Relaxed structures from a DFT study of these cases:
- a 2-atom Mo cluster on bare Si(100), with buckled dimers (p(2×2))
- a single Mo adatom on bare Si(100), with buckled dimers (p(2×2))
- a 3-atom Mo cluster on bare Si(100), with buckled dimers (p(2×2))
- a 4-atom Mo cluster on bare Si(100), with buckled dimers (p(2×2))
- a 5-atom Mo cluster on bare Si(100), with buckled dimers (p(2×2))
- a 6-atom Mo cluster on bare Si(100), with buckled dimers (p(2×2))

They can include metastable forms and reference structures, such as a clean host or a free molecule. Learned potentials proposed many of the starting structures, and made any amorphous part.

A slab (H16Mo6Si56), relaxed in rev-vdW-DF2 with the first 32 atoms held:
78
Lattice="10.8715 0 0 0 10.8715 0 0 0 27.7" pbc="T T F"
H 0.814 0.798 2.007
H 6.227 0.815 2
H 1.92 1.904 2.007
H 7.338 1.927 2
H 3.515 3.532 2.007
H 8.969 3.509 2
H 4.622 4.638 2.007
H 10.08 4.621 2
H 6.25 6.233 2.007
H 0.791 6.251 2
H 7.356 7.34 2.007
H 1.903 7.362 2
H 3.533 8.945 2
H 8.951 8.968 2.007
H 4.644 10.056 2
H 10.057 10.074 2.007
Si 0 0 2.928
Si 5.436 0 2.928
Si 2.718 2.718 2.928
Si 8.154 2.718 2.928
Si 0 5.436 2.928
Si 5.436 5.436 2.928
Si 2.718 8.154 2.928
Si 8.154 8.154 2.928
Si 4.077 1.359 4.287
Si 9.513 1.359 4.287
Si 1.359 4.077 4.287
Si 6.795 4.077 4.287
Si 4.077 6.795 4.287
Si 9.513 6.795 4.287
Si 1.359 9.513 4.287
Si 6.795 9.513 4.287
Si 2.705 0.014 5.641
Si 5.453 8.13 5.614
Si 0.032 2.719 5.665
Si 5.4 2.744 5.67
Si 8.159 5.445 5.65
Si 2.668 5.479 5.667
Si 0.041 8.111 5.672
Si 8.146 10.857 5.664
Si 4.002 9.405 6.927
Si 6.736 1.335 7.012
Si 4.04 4.147 6.998
Si 9.629 4.188 7.016
Si 6.806 6.812 7
Si 9.551 9.497 6.968
Si 1.413 1.389 7.052
Si 1.336 6.767 7.18
Si 8.222 2.745 8.176
Si 5.389 5.521 8.348
Si 8.233 8.12 8.33
Si 5.316 10.691 8.325
Si 0.042 10.845 8.324
Si 2.693 2.853 8.424
Si 2.763 8.152 8.527
Si 10.836 5.432 8.663
Si 6.793 4.083 9.529
Si 9.508 1.338 9.611
Si 7.069 9.656 9.633
Mo 6.769 1.352 9.818
Si 1.366 9.591 9.818
Si 4.281 1.938 9.907
Si 4.197 6.836 9.933
Si 9.429 6.9 9.944
Si 1.405 4.046 9.996
Mo 4.599 10.378 10.62
Si 2.361 0.584 11.058
Si 5.956 8.04 11.214
Si 0.375 2.2 11.299
Si 7.614 5.911 11.264
Si 9.189 10.128 11.281
Si 2.881 5.405 11.43
Si 10.785 8.375 11.351
Si 4.697 3.843 11.589
Mo 7.111 3.441 11.811
Mo 8.751 1.593 11.922
Mo 6.875 10.574 12.02
Mo 5.423 1.497 12.178
